Relaxed structures: amorphous SiO2/HfO2 with an oxide layer of 75% Nd and 25% W

Each slab has the added oxide between SiO2 below and HfO2 above. Learned potentials melted, quenched and relaxed it. DFT then relaxed only its middle, for up to 12 steps.

A slab (Hf24Nd6O111Si24W2), relaxed in r2SCAN:
167
Lattice="10.5 0 0 0 10.5 0 0 0 30" pbc="T T F"
O 7.251 0.693 5.435
O 4.544 0.043 5.519
O 0.292 7.362 5.466
O 1.915 9.595 5.591
O 9.718 9.804 5.551
O 3.735 7.748 5.66
O 5.562 2.706 5.909
O 0.119 4.393 5.884
Si 0.486 8.895 6.035
Si 3.477 9.357 6.041
Si 5.759 1.071 6.072
Si 8.717 0.44 6.167
O 9.642 1.796 6.165
O 4.323 5.068 6.165
Si 0.344 5.976 6.362
Si 3.5 6.407 6.622
Si 5.507 4.121 6.781
O 1.92 6.02 6.84
Si 10.071 3.192 6.878
O 6.832 5.11 6.912
O 9.479 6.137 7.292
O 8.721 3.647 7.643
O 8.28 10.356 7.639
O 5.866 0.78 7.668
O 0.529 8.757 7.67
O 3.595 9.379 7.669
Si 8.234 5.179 7.78
O 4.152 6.838 8.049
O 0.654 3.058 8.094
O 6.113 8.684 8.055
O 5.189 3.599 8.289
Si 6.819 10.139 8.322
Si 4.563 8.34 8.473
O 0.574 0.648 8.666
O 2.904 2.094 8.989
Si 0.458 9.596 9.042
Si 1.251 2.056 9.199
O 7.877 5.759 9.258
Si 4.146 3.065 9.384
O 6.691 0.047 9.913
O 1.633 8.803 9.898
O 3.555 4.418 10.014
O 4.406 8.334 10.047
O 9.674 9.428 10.044
O 5.1 2.322 10.503
O 0.785 2.402 10.668
Si 8.201 6.019 10.837
Si 5.72 0.849 10.944
O 2.053 6.24 11.031
O 4.244 0.117 11.239
Si 1.756 7.83 11.201
O 9.482 5.218 11.29
O 8.289 7.632 11.294
Si 3.094 5.049 11.412
Si 9.518 8.666 11.463
Si 4.279 8.996 11.503
O 6.858 5.642 11.657
O 0.329 7.873 11.933
O 4.321 5.756 12.183
O 2.878 8.507 12.154
O 6.266 1.101 12.413
Nd 0.117 3.675 12.399
O 2.598 3.857 12.386
O 5.521 8.62 12.377
Si 5.779 5.644 12.814
O 9.227 9.658 12.75
Nd 4.316 2.232 13.141
O 0.495 1.367 13.412
O 5.947 4.093 13.48
O 8.672 3.374 13.746
Nd 7.094 8.788 13.826
O 5.845 6.574 14.12
W 10.239 0.064 14.257
Si 7.261 3.545 14.396
O 0.996 9.334 14.505
O 0.958 4.875 14.579
O 8.37 0.266 14.747
O 8.549 7.343 14.702
O 6.494 2.119 14.834
O 3.801 0.849 15.093
O 3.81 3.455 15.253
Si 7.277 0.978 15.711
O 7.258 4.586 15.691
O 0.059 0.632 16.048
Nd 4.933 5.392 15.966
Si 3.941 2.106 16.123
O 6.429 10.129 16.149
W 1.146 5.203 16.266
Hf 8.21 6.358 16.252
O 2.72 6.162 16.511
Nd 2.04 10.072 16.501
O 10.341 6.429 16.572
O 6.386 7.119 16.65
O 7.874 1.829 16.936
O 2.688 1.8 17.129
O 0.666 3.689 17.069
O 5.138 2.303 17.215
O 8.534 7.999 17.707
Hf 6.566 8.754 17.731
Nd 9.914 1.848 18.186
O 4.537 8.284 18.255
O 1.379 8.357 18.293
O 4.461 5.488 18.418
O 8.689 5.515 18.404
O 7.858 10.458 18.505
Hf 6.515 1.602 18.636
O 4.864 0.215 18.691
O 1.441 0.515 18.701
O 1.286 5.793 18.657
Hf 10.072 7.05 18.71
Hf 3.054 7.011 18.785
Hf 3.374 1.683 19.049
O 7.865 2.822 19.354
O 5.129 2.682 19.744
O 2.743 3.369 19.846
O 10.242 3.38 19.911
O 6.595 8.514 19.851
Hf 8.406 4.548 20.104
Hf 4.73 4.568 20.149
O 9.963 8.496 20.112
Hf 1.235 9.65 20.125
Hf 1.225 4.563 20.244
Hf 4.778 9.453 20.229
O 2.985 8.437 20.331
Hf 8.284 9.718 20.281
O 9.984 0.464 20.599
O 6.547 5.368 20.606
O 3.084 5.837 20.641
O 10.026 5.89 20.646
O 3.091 0.476 20.677
O 6.562 0.48 20.698
O 1.287 4.582 22.319
O 4.787 4.58 22.317
O 8.284 4.582 22.32
O 1.288 9.833 22.316
O 4.785 9.829 22.318
O 8.284 9.832 22.315
O 1.287 1.859 22.512
O 4.786 1.856 22.512
O 8.285 1.858 22.511
O 1.285 7.107 22.51
O 4.786 7.104 22.512
O 8.285 7.107 22.511
Hf 3.035 0.742 22.803
Hf 6.535 0.742 22.802
Hf 10.036 0.744 22.799
Hf 3.034 5.991 22.8
Hf 6.534 5.991 22.803
Hf 10.035 5.993 22.803
Hf 1.287 3.327 23.903
Hf 4.787 3.326 23.901
Hf 8.286 3.327 23.902
Hf 1.287 8.578 23.899
Hf 4.786 8.575 23.901
Hf 8.286 8.578 23.898
O 3.036 2.177 24.329
O 6.536 2.177 24.328
O 10.036 2.179 24.327
O 3.036 4.618 24.273
O 6.533 4.618 24.275
O 10.035 4.621 24.275
O 3.035 7.427 24.325
O 6.536 7.427 24.327
O 10.036 7.43 24.326
O 3.035 9.868 24.275
O 6.536 9.868 24.274
O 10.035 9.87 24.268

A slab (Hf24Nd6O111Si24W2), relaxed in r2SCAN:
167
Lattice="10.5 0 0 0 10.5 0 0 0 29" pbc="T T F"
O 6.674 5.241 5.039
O 9.338 4.465 5.18
O 5.724 2.921 5.283
O 8.583 6.984 5.269
O 5.652 0.36 5.413
O 3.814 4.537 5.494
O 0.122 8.522 5.511
O 7.84 9.416 5.507
O 0.932 2.723 5.556
Si 5.435 4.437 5.738
Si 8.158 5.497 5.669
O 5.369 8.294 5.659
O 1.144 0.239 5.754
O 3.397 1.702 5.846
O 3.029 6.829 5.875
Si 9.041 8.372 5.925
Si 5.002 1.686 6.029
Si 0.051 3.935 6.133
Si 6.322 9.556 6.073
Si 1.845 1.586 6.256
O 1.177 5.092 6.356
O 2.973 9.179 6.4
Si 1.333 9.261 6.357
Si 2.759 5.348 6.457
Si 4.019 7.942 6.491
O 5.596 4.886 7.3
O 8.157 5.403 7.296
O 9.838 3.473 7.528
O 8.956 8.503 7.547
O 5.412 1.902 7.574
O 6.14 9.698 7.691
O 1.737 1.59 7.876
O 4.577 7.365 7.928
O 0.969 8.95 7.914
O 3.217 5.222 8.04
Si 8.679 4.283 8.347
Si 4.744 5.787 8.353
O 9.903 0.354 8.609
Si 9.995 9.21 8.559
O 7.448 3.324 8.805
Si 6.135 2.371 8.969
Si 0.767 1.128 9.076
O 4.246 10.186 9.074
Si 5.859 10.066 9.19
O 6.604 0.953 9.654
O 9.225 4.869 9.776
O 5.227 5.768 9.872
O 1.669 0.119 9.972
O 9.823 8.578 10.001
O 0.381 2.328 10.062
O 5.001 2.862 10.052
O 6.511 8.999 10.194
Si 3.182 10.148 10.278
O 3.11 8.641 10.774
O 2.628 3.043 11.236
O 3.842 0.713 11.293
Si 4.074 2.325 11.318
Si 9.2 4.327 11.343
Si 1.077 2.699 11.48
O 8.392 2.976 11.518
Si 5.05 6.002 11.493
Si 9.75 8.316 11.573
Si 6.718 8.589 11.744
O 0.293 4.063 11.891
O 3.471 6.026 11.895
O 0.409 7.24 11.943
O 5.594 7.472 12
O 8.228 7.944 11.966
Hf 2.355 7.61 12.23
O 5.954 4.954 12.265
O 10.028 9.705 12.418
O 8.793 5.414 12.466
O 0.874 1.516 12.578
Nd 7.012 1.681 12.646
O 4.783 2.491 12.731
O 6.719 9.792 12.799
O 2.112 9.645 13.037
Si 0.737 0.031 13.188
Hf 7.226 5.161 13.833
Nd 0.413 5.514 14.027
O 2.038 7.502 14.221
O 8.354 1.076 14.306
O 6.595 3.39 14.457
Nd 8.335 9.346 14.63
O 2.206 3.85 14.715
O 0.42 10.398 14.768
O 3.335 0.382 14.948
Nd 4.26 2.692 15.009
O 6.416 6.528 14.979
O 8.866 4.705 15.051
O 9.471 7.33 15.057
W 2.717 9.195 15.053
O 4.247 8.349 15.287
Nd 8.277 2.593 16
O 0.126 2.484 16.18
O 6.009 1.458 16.258
O 0.611 5.427 16.315
O 6.7 9.374 16.261
Hf 9.25 6.123 16.643
Hf 5.72 7.487 16.605
O 1.902 9.295 16.636
Hf 1.67 3.748 16.652
Hf 0.677 0.658 16.769
O 3.75 3.918 16.978
O 9.247 0.536 17.315
O 2.274 1.711 17.371
O 7.584 7.146 17.418
W 5.866 0.153 17.512
O 8.503 4.384 17.734
O 4.796 9.044 17.774
O 4.599 6.444 17.942
O 4.526 0.952 18.389
O 10.013 7.063 18.36
O 1.732 4.467 18.602
O 7.139 0.448 18.684
Hf 3.878 4.509 18.866
O 0.714 0.559 18.967
O 5.804 4.01 19.049
Hf 2.743 0.962 19.297
Hf 8.203 7.729 19.265
Hf 9.248 0.717 19.353
Hf 7.634 4.192 19.466
Hf 4.378 7.896 19.509
O 6.299 7.925 19.573
Nd 0.713 5.877 19.896
O 8.568 2.518 20.009
O 3.219 2.71 20.027
O 3.254 9.553 20.021
O 8.464 5.935 20.123
O 3.187 6.202 20.053
O 8.789 9.465 20.063
O 4.702 0.812 21.718
O 9.954 0.821 21.722
O 4.696 4.315 21.713
O 9.948 4.329 21.719
O 4.704 7.811 21.721
O 9.956 7.835 21.73
O 2.173 0.819 21.915
O 7.423 0.819 21.918
O 2.167 4.318 21.906
O 7.42 4.325 21.913
O 2.174 7.821 21.918
O 7.426 7.823 21.925
Hf 3.284 2.569 22.195
Hf 8.533 2.574 22.199
Hf 3.287 6.068 22.196
Hf 8.538 6.073 22.209
Hf 3.289 9.569 22.201
Hf 8.542 9.574 22.213
Hf 0.7 0.822 23.307
Hf 5.949 0.817 23.306
Hf 0.699 4.322 23.302
Hf 5.945 4.318 23.301
Hf 0.705 7.823 23.313
Hf 5.95 7.816 23.309
O 1.843 2.573 23.725
O 4.648 2.568 23.672
O 7.09 2.57 23.724
O 9.899 2.581 23.673
O 1.849 6.068 23.724
O 4.652 6.061 23.675
O 7.095 6.066 23.734
O 9.907 6.077 23.683
O 1.848 9.574 23.73
O 4.653 9.565 23.679
O 7.095 9.57 23.736
O 9.905 9.581 23.694

A slab (Hf24Nd6O111Si24W2), relaxed in r2SCAN:
167
Lattice="10.5 0 0 0 10.5 0 0 0 30" pbc="T T F"
O 9.456 5.36 5.385
O 6.75 5.894 5.406
O 4.896 7.964 5.381
O 4.37 0.25 5.681
O 0.571 7.324 5.681
O 1.628 4.806 5.767
O 4.18 5.397 5.839
O 2.514 9.02 5.782
Si 5.356 6.507 6
O 6.089 2.103 6.148
O 3.513 2.834 6.126
Si 0.357 5.767 6.12
Si 4.083 9.208 6.105
O 0.042 10.028 6.135
Si 8.049 5.33 6.212
Si 1.043 8.726 6.342
Si 3.06 4.377 6.44
Si 4.574 1.642 6.499
O 7.927 3.803 6.72
O 8.487 1.21 6.917
Si 7.349 2.369 7.128
Si 9.803 0.37 7.339
O 8.207 6.273 7.532
O 5.62 6.753 7.582
O 0.142 5.611 7.741
O 4.476 9.098 7.686
O 1.114 8.47 7.934
O 0.369 1.413 8.044
O 4.504 1.344 8.104
O 2.906 4.525 8.063
Si 4.758 7.742 8.52
O 9.441 9.755 8.468
Si 9.351 6.058 8.646
O 6.78 2.412 8.665
O 3.315 7.041 8.686
Si 0.017 8.71 9.092
Si 5.502 1.661 9.323
Si 3.2 5.509 9.314
O 9.661 7.397 9.448
Si 0.124 1.965 9.577
O 8.545 5.164 9.646
O 9.167 2.682 9.696
O 5.474 8.031 9.91
O 6.02 0.347 10.126
O 1.259 2.985 10.129
O 4.568 5.084 10.128
O 1.911 5.438 10.335
O 4.829 2.59 10.43
O 0.874 8.895 10.46
Si 8.564 3.903 10.579
O 0.054 0.787 10.669
O 7.04 3.821 11.114
Si 5.355 3.971 11.124
Si 1.13 4.242 11.149
Si 6.724 0.116 11.547
O 9.939 4.321 11.512
Si 5.446 8.129 11.522
O 8.136 0.847 11.644
O 6.782 9.039 11.891
Si 9.682 0.61 12.027
O 4.228 9.131 12.003
Si 0.699 8.732 12.069
O 5.269 6.769 12.268
O 9.83 9.543 12.481
O 4.829 4.036 12.616
O 0.737 7.256 12.638
O 1.663 4.321 12.661
O 5.892 0.854 12.794
O 1.869 9.709 12.782
O 10.205 1.569 13.183
Nd 3.629 5.722 13.446
Si 3.373 9.303 13.354
O 7.837 4.938 13.589
Nd 10.257 5.465 13.658
O 3.788 0.143 14.228
O 3.286 8.027 14.324
Nd 1.337 0.898 14.508
W 5.832 0.747 14.615
O 7.513 1.19 14.976
O 5.538 6.133 14.961
W 7.221 5.624 15.082
O 1.666 5.755 15.245
O 8.525 6.926 15.282
O 0.612 9.215 15.251
O 6.023 9.636 15.441
O 9.925 4.041 15.553
O 5.074 2.008 15.675
O 2.314 2.884 15.984
Nd 8.917 9.177 15.975
O 7.181 4.306 16.27
Nd 2.023 7.779 16.327
O 10.14 0.876 16.353
Hf 1.012 4.328 16.586
O 2.218 0.346 16.838
Nd 8.508 2.547 16.895
Hf 3.631 1.891 17.093
Si 0.684 0.123 17.346
Hf 5.79 9.298 17.523
O 4.172 8.108 17.632
O 7.438 8.122 17.627
O 0.098 9.151 17.743
O 7.453 0.325 17.849
O 0.926 5.859 17.922
O 0.148 3.035 17.994
O 4.582 0.366 18.076
O 4.095 5.655 18.718
O 3.856 2.78 18.838
O 7.612 5.658 18.763
O 0.72 0.661 18.886
O 7.655 2.709 19.208
Hf 4.14 7.542 19.604
Hf 7.54 7.532 19.563
O 5.864 8.958 19.567
Hf 7.589 0.688 19.805
O 0.718 7.822 19.782
Hf 0.541 2.494 19.866
Hf 0.605 5.861 19.886
Hf 3.953 0.441 20.036
O 1.804 4.079 19.996
O 3.047 9.222 19.951
O 8.699 9.289 19.954
Hf 3.69 4.453 20.088
Hf 0.158 9.559 20.079
O 9.814 4.1 20.228
Hf 7.932 4.458 20.183
O 5.794 1.182 20.599
O 9.434 1.279 20.593
O 2.318 1.458 20.631
O 2.594 6.387 20.598
O 9.131 6.516 20.592
O 5.846 6.618 20.57
O 0.579 5.211 22.204
O 4.086 5.212 22.206
O 7.58 5.208 22.208
O 0.579 10.461 22.204
O 4.089 10.461 22.205
O 7.58 10.459 22.208
O 0.578 2.484 22.397
O 4.081 2.486 22.398
O 7.578 2.484 22.404
O 0.581 7.735 22.396
O 4.083 7.736 22.4
O 7.581 7.734 22.402
Hf 2.331 1.372 22.688
Hf 5.83 1.368 22.693
Hf 9.328 1.369 22.691
Hf 2.332 6.622 22.688
Hf 5.832 6.619 22.692
Hf 9.33 6.62 22.689
Hf 0.58 3.955 23.786
Hf 4.081 3.955 23.788
Hf 7.58 3.955 23.791
Hf 0.582 9.205 23.786
Hf 4.084 9.205 23.788
Hf 7.583 9.204 23.791
O 2.329 2.808 24.212
O 5.828 2.805 24.218
O 9.331 2.807 24.215
O 2.329 5.248 24.158
O 5.83 5.245 24.165
O 9.329 5.247 24.162
O 2.332 8.058 24.213
O 5.832 8.054 24.217
O 9.334 8.057 24.214
O 2.332 10.498 24.156
O 5.831 10.495 24.167
O 9.331 10.497 24.163

A slab (Hf24Nd6O111Si24W2), relaxed in r2SCAN:
167
Lattice="10.5 0 0 0 10.5 0 0 0 30" pbc="T T F"
O 3.771 7.743 5.402
O 9.585 5.311 5.505
O 9.465 2.635 5.628
O 9.933 0.17 5.68
O 1.26 6.575 5.679
O 5.697 9.625 5.682
O 1.648 9.165 5.78
O 7.476 1.032 6.043
Si 2.315 7.725 6.098
O 9.752 8.157 6.058
Si 10.224 6.617 6.243
O 6.062 6.858 6.173
Si 5.131 8.196 6.189
Si 9.016 1.282 6.396
O 4.958 1.707 6.379
Si 9.757 3.975 6.434
Si 0.182 9.459 6.396
Si 6.038 0.501 6.505
O 5.662 4.224 6.747
O 0.708 3.971 7.151
Si 4.71 3.021 7.317
O 3.136 3.356 7.345
Si 5.891 5.716 7.347
O 8.655 4.036 7.622
O 2.402 7.455 7.708
O 9.818 6.382 7.815
O 4.741 8.423 7.76
O 9.345 1.273 8.017
O 0.458 9.829 7.972
O 6.136 0.165 8.065
Si 1.774 3.389 8.216
O 4.539 5.926 8.239
O 7.151 5.95 8.336
Si 8.667 5.42 8.456
Si 3.788 7.325 8.515
O 1.317 1.88 8.647
Si 0.189 0.711 8.805
O 5.104 2.772 8.861
Si 5.925 1.295 9.321
O 1.74 4.392 9.493
O 7.271 1.797 9.977
O 9.05 5.463 10.008
O 3.564 7.553 10.069
O 10.387 0.515 10.35
O 5.21 0.328 10.498
Si 1.513 4.639 11.065
Nd 8.859 1.67 11.451
O 0.033 4.077 11.571
Si 9.292 5.19 11.558
O 1.472 6.175 11.574
Si 3.875 7.624 11.629
O 2.738 3.922 11.812
O 5.352 8.366 11.821
Si 5.684 10.028 11.833
O 5.379 3.959 11.888
O 8.028 4.254 11.974
O 4.207 6.182 12.317
O 7.242 10.067 12.29
O 2.713 8.455 12.383
O 9.379 6.525 12.473
Si 4.021 4.553 12.562
Si 6.7 3.781 12.8
O 4.864 0.001 13.166
O 6.956 2.273 13.16
Hf 0.973 7.266 13.17
O 9.379 0.942 13.581
Nd 6.904 6.929 13.614
O 0.476 9.183 13.731
O 3.896 4.212 14.108
O 6.563 4.786 14.069
Nd 3.007 9.88 14.306
Si 10.265 10.466 14.441
Nd 6.992 0.546 14.466
O 0.383 6.055 14.639
O 2.55 7.498 14.652
O 8.86 3.949 14.973
O 1.094 0.746 15.106
O 5.16 6.744 15.114
O 8.433 6.975 15.409
O 9.19 9.962 15.572
Si 3.705 7.15 15.714
O 4.921 0.44 15.797
Si 9.897 6.31 15.845
Nd 4.987 4.399 15.976
O 2.623 2.99 16.16
O 7.26 2.218 16.307
O 3.913 8.672 16.331
O 6.624 9.097 16.428
W 8.482 3.566 16.607
W 1.443 1.871 16.719
O 10.248 2.489 16.663
O 3.42 6.05 16.849
Si 5.122 9.674 16.752
O 10.386 7.54 16.863
Hf 8.584 8.603 16.875
O 9.825 5.172 17.05
O 7.238 4.872 17.159
O 2.368 0.351 17.296
O 5.01 10.085 18.337
O 8.629 9.831 18.394
O 8.541 2.806 18.492
Nd 7.041 1.028 18.646
O 1.729 2.28 18.621
O 5.023 4.899 18.633
O 8.464 7.237 18.634
O 4.954 2.234 18.662
O 1.648 5.024 18.711
Hf 0.095 6.329 18.733
O 5.157 7.428 18.714
O 1.729 7.578 18.779
Hf 3.407 1.002 18.976
Hf 3.349 6.134 19.017
Hf 6.707 6.113 18.951
O 10.118 4.78 20.036
Hf 5.094 3.535 20.227
Hf 1.489 3.576 20.215
Hf 5.145 8.751 20.242
Hf 8.654 8.798 20.212
O 3.263 9.916 20.196
Hf 8.694 3.437 20.348
O 6.967 4.676 20.264
O 6.856 9.849 20.323
O 10.39 9.851 20.315
Hf 1.517 8.804 20.355
O 3.341 4.645 20.48
O 10.346 7.346 20.62
O 3.312 2.137 20.691
O 6.865 2.179 20.681
O 6.804 7.341 20.693
O 3.44 7.383 20.728
O 10.379 2.32 20.771
O 1.597 3.297 22.367
O 5.103 3.296 22.361
O 8.602 3.298 22.364
O 1.603 8.548 22.377
O 5.104 8.549 22.377
O 8.606 8.551 22.378
O 1.602 0.77 22.564
O 5.102 0.769 22.563
O 8.602 0.77 22.571
O 1.604 6.022 22.565
O 5.104 6.022 22.56
O 8.603 6.025 22.565
Hf 3.352 1.887 22.847
Hf 6.852 1.885 22.849
Hf 10.351 1.888 22.853
Hf 3.354 7.139 22.858
Hf 6.853 7.14 22.857
Hf 10.354 7.14 22.859
Hf 5.102 4.549 23.945
Hf 8.601 4.549 23.949
Hf 1.602 4.551 23.951
Hf 1.602 9.804 23.96
Hf 5.102 9.804 23.96
Hf 8.602 9.802 23.964
O 3.353 3.258 24.316
O 6.851 3.255 24.318
O 10.349 3.257 24.324
O 3.352 8.51 24.331
O 6.854 8.508 24.333
O 10.355 8.51 24.334
O 3.352 0.453 24.381
O 6.849 0.451 24.385
O 10.353 0.453 24.385
O 3.354 5.698 24.378
O 6.85 5.697 24.378
O 10.352 5.698 24.379

A slab (Hf24Nd6O111Si24W2), relaxed in r2SCAN:
167
Lattice="10.5 0 0 0 10.5 0 0 0 30" pbc="T T F"
O 0.125 0.099 5.329
O 0.422 7.996 5.386
O 2.744 9.601 5.536
O 8.546 9.056 5.633
O 8.246 1.367 5.753
Si 1.164 9.407 5.795
O 7.656 3.997 5.938
O 8.871 6.288 5.896
Si 9.131 0.048 6.036
Si 9.46 7.758 6.116
O 4.395 0.877 6.486
O 6.388 6.367 6.473
O 4.925 8.612 6.551
Si 7.792 2.586 6.743
Si 7.702 5.45 6.672
Si 3.871 9.848 6.721
O 3.899 6.18 7.193
Si 5.206 7.167 7.234
O 3.931 3.467 7.297
O 6.352 2.299 7.397
O 1.158 9.436 7.406
Si 4.771 2.083 7.529
O 9.299 10.493 7.665
O 9.624 7.905 7.752
O 8.867 2.793 7.954
Si 3.706 4.853 8.129
Si 10.282 9.322 8.213
O 7.91 5.144 8.278
O 3.472 9.816 8.309
O 2.251 5.004 8.828
O 5.641 7.363 8.799
O 4.45 1.598 9.042
Si 8.786 3.986 9.065
O 4.802 4.904 9.31
O 10.206 4.586 9.487
Si 3.807 0.212 9.683
O 0.107 9.482 9.754
Si 1.245 4.528 9.978
Si 5.096 6.377 9.993
O 1.495 3.014 10.427
O 7.897 3.829 10.386
O 3.641 6.989 10.411
O 2.551 0.689 10.624
O 4.771 9.912 10.803
O 9.603 7.436 11.037
O 9.19 1.715 11.119
Si 0.097 8.651 11.142
O 1.467 5.565 11.19
O 6.015 5.978 11.233
Si 2.095 1.986 11.532
Si 2.477 6.821 11.546
O 1.596 8.178 11.561
Si 8.228 2.917 11.68
Nd 8.212 6.052 11.937
O 6.791 2.312 12.118
O 10.139 9.786 12.222
Si 9.854 0.846 12.337
O 3.217 2.679 12.416
Si 5.05 9.554 12.385
O 0.796 1.619 12.562
O 8.777 3.903 12.833
O 5.619 8.095 12.796
Nd 4.419 4.597 12.929
O 3.197 6.42 12.899
O 6.143 0.019 13.077
O 3.636 9.743 13.221
Si 7.027 1.313 13.4
O 8.663 1.008 13.469
O 8.02 7.382 13.758
Si 6.438 7.325 14.022
O 6.147 5.687 14.076
O 6.538 2.103 14.681
O 2.861 4.531 14.807
W 2.697 9.764 14.821
O 1.799 0.748 14.858
Nd 0.757 3.01 15.118
O 1.611 8.382 15.098
O 5.954 8.008 15.43
Nd 7.675 4.203 15.543
O 9.913 4.893 15.548
O 9.853 1.635 16.169
O 3.826 9.949 16.162
O 4.891 3.587 16.303
Nd 0.089 6.974 16.287
W 3.429 4.626 16.514
Nd 5.557 1.333 16.699
O 4.551 6.191 16.678
Si 5.875 7.123 16.792
O 2.254 3.156 16.915
O 7.209 6.157 16.912
O 1.989 5.926 16.972
O 7.991 10.135 16.951
Si 9.45 0.402 17.112
O 7.349 2.691 17.148
O 0.161 9.777 17.259
O 5.952 7.993 18.191
O 3.889 1.434 18.531
O 0.644 7.615 18.54
O 9.082 0.946 18.695
O 3.534 4.547 18.663
Hf 1.694 9.474 18.706
O 6.414 0.926 18.841
O 8.532 7.845 18.808
O 3.154 7.992 18.782
O 1.286 0.944 18.924
O 0.99 4.401 18.895
O 6.221 4.423 18.874
O 8.736 4.504 18.851
Hf 2.222 2.715 19.044
Hf 7.481 9.638 18.962
Hf 7.429 2.786 19.123
Hf 2.057 6.144 19.1
Hf 7.396 6.086 19.075
Hf 4.816 0.945 20.249
Hf 4.583 8.031 20.23
Hf 4.808 4.468 20.311
Hf 9.912 7.822 20.314
O 5.903 9.548 20.294
Hf 10.23 0.952 20.38
Hf 10.094 4.393 20.352
O 5.854 6.373 20.37
O 0.625 9.502 20.364
O 0.741 2.674 20.614
O 5.919 2.688 20.584
O 0.641 6.207 20.62
O 8.731 2.624 20.741
O 3.4 2.775 20.727
O 3.363 6.172 20.727
O 8.623 9.722 20.686
O 3.377 9.807 20.654
O 8.592 6.178 20.787
O 4.511 0.952 22.404
O 9.763 0.953 22.416
O 4.511 4.459 22.41
O 9.762 4.455 22.417
O 9.763 7.95 22.416
O 4.51 7.951 22.407
O 1.984 0.952 22.602
O 7.236 0.953 22.606
O 1.981 4.455 22.597
O 7.237 4.454 22.607
O 1.981 7.949 22.603
O 7.235 7.953 22.609
Hf 3.1 2.704 22.884
Hf 8.353 2.703 22.897
Hf 3.101 6.203 22.889
Hf 8.353 6.205 22.9
Hf 3.099 9.701 22.886
Hf 8.351 9.703 22.898
Hf 0.518 0.951 23.997
Hf 5.761 0.952 23.991
Hf 0.519 4.452 23.998
Hf 5.765 4.453 23.994
Hf 0.516 7.95 24.001
Hf 5.761 7.952 23.995
O 1.666 2.705 24.414
O 4.468 2.704 24.358
O 6.91 2.703 24.418
O 9.723 2.703 24.371
O 1.665 6.198 24.421
O 4.467 6.211 24.368
O 6.909 6.201 24.422
O 9.72 6.208 24.377
O 1.666 9.7 24.419
O 4.468 9.704 24.359
O 6.91 9.703 24.422
O 9.724 9.704 24.37
